Relaxed surfaces of Lu2C (P-3m1)

Miller indices refer to the conventional cell with roughly a = 3.5 Å, c = 6.0 Å. A slab's termination, or an adsorbate's site, needn't be the most stable one. Unless it was free, the lattice is the bulk crystal's, which may come from another functional.

A (0001) slab (3 C and 6 Lu atoms, net moment 1.6 μB), relaxed in r2SCAN:
9
Lattice="3.4814 0 0 -1.7407 3.015 0 0 0 29.7212" pbc="T T F"
Lu 1.741 1.005 7.731
C 0 0 8.943
Lu 0 2.01 10.331
Lu 1.741 1.005 13.557
C 0 0 14.861
Lu 0 2.01 16.164
Lu 1.741 1.005 19.39
C 0 0 20.778
Lu 0 2.01 21.99

A (01-13) slab (7 C and 14 Lu atoms, net moment 2.9 μB), relaxed in r2SCAN:
21
Lattice="3.4814 0 0 -1.7407 10.818 0 0 0 26.2452" pbc="T T F"
Lu 1.741 1.359 7.77
C 1.741 10.711 8.38
Lu 0 9.183 8.798
Lu 0 4.008 9.295
C 1.741 2.509 9.803
Lu 0 0.909 10.501
Lu 1.741 6.617 10.946
C 0 5.041 11.402
Lu 1.741 3.504 12.03
Lu 0 9.12 12.579
C 1.741 7.563 13.123
Lu 0 6.006 13.666
Lu 0 0.803 14.215
C 0 10.084 14.844
Lu 1.741 8.508 15.299
Lu 1.741 3.399 15.744
C 0 1.798 16.443
Lu 1.741 0.299 16.95
Lu 0 5.942 17.447
C 1.741 4.414 17.866
Lu 0 2.948 18.475

A (01-12) slab (5 C and 10 Lu atoms, net moment 1.4 μB), relaxed in r2SCAN:
15
Lattice="3.4814 0 0 0 8.4604 0 0 0 24.1513" pbc="T T F"
Lu 1.741 1.473 7.724
C 0 8.36 8.002
Lu 1.741 6.78 8.127
Lu 0 3.76 9.752
C 1.741 2.125 9.939
Lu 0 0.474 10.294
Lu 1.741 5.925 11.822
C 0 4.298 12.076
Lu 1.741 2.67 12.329
Lu 0 8.121 13.857
C 1.741 6.471 14.212
Lu 0 4.836 14.399
Lu 1.741 1.816 16.025
C 0 0.236 16.149
Lu 1.741 7.122 16.427

A (10-13) slab (7 C and 14 Lu atoms, net moment 0.5 μB), relaxed in r2SCAN:
21
Lattice="3.4814 0 0 1.7407 10.818 0 0 0 28.4505" pbc="T T F"
Lu 3.481 0.988 7.828
C 1.741 0.704 9.227
Lu 3.481 9.223 9.325
C 1.741 9.085 10.92
Lu 3.481 0.708 10.959
Lu 1.741 6.732 10.983
C 3.481 6.483 12.517
Lu 3.481 4.119 12.623
Lu 3.481 8.976 12.639
Lu 1.741 1.57 14.206
C 1.741 3.99 14.225
Lu 1.741 6.41 14.244
Lu 3.481 3.861 15.828
Lu 1.741 9.822 15.812
C 3.481 1.497 15.934
Lu 1.741 1.248 17.468
Lu 3.481 7.272 17.492
C 3.481 9.713 17.53
Lu 1.741 9.575 19.126
C 1.741 7.277 19.224
Lu 3.481 6.992 20.622
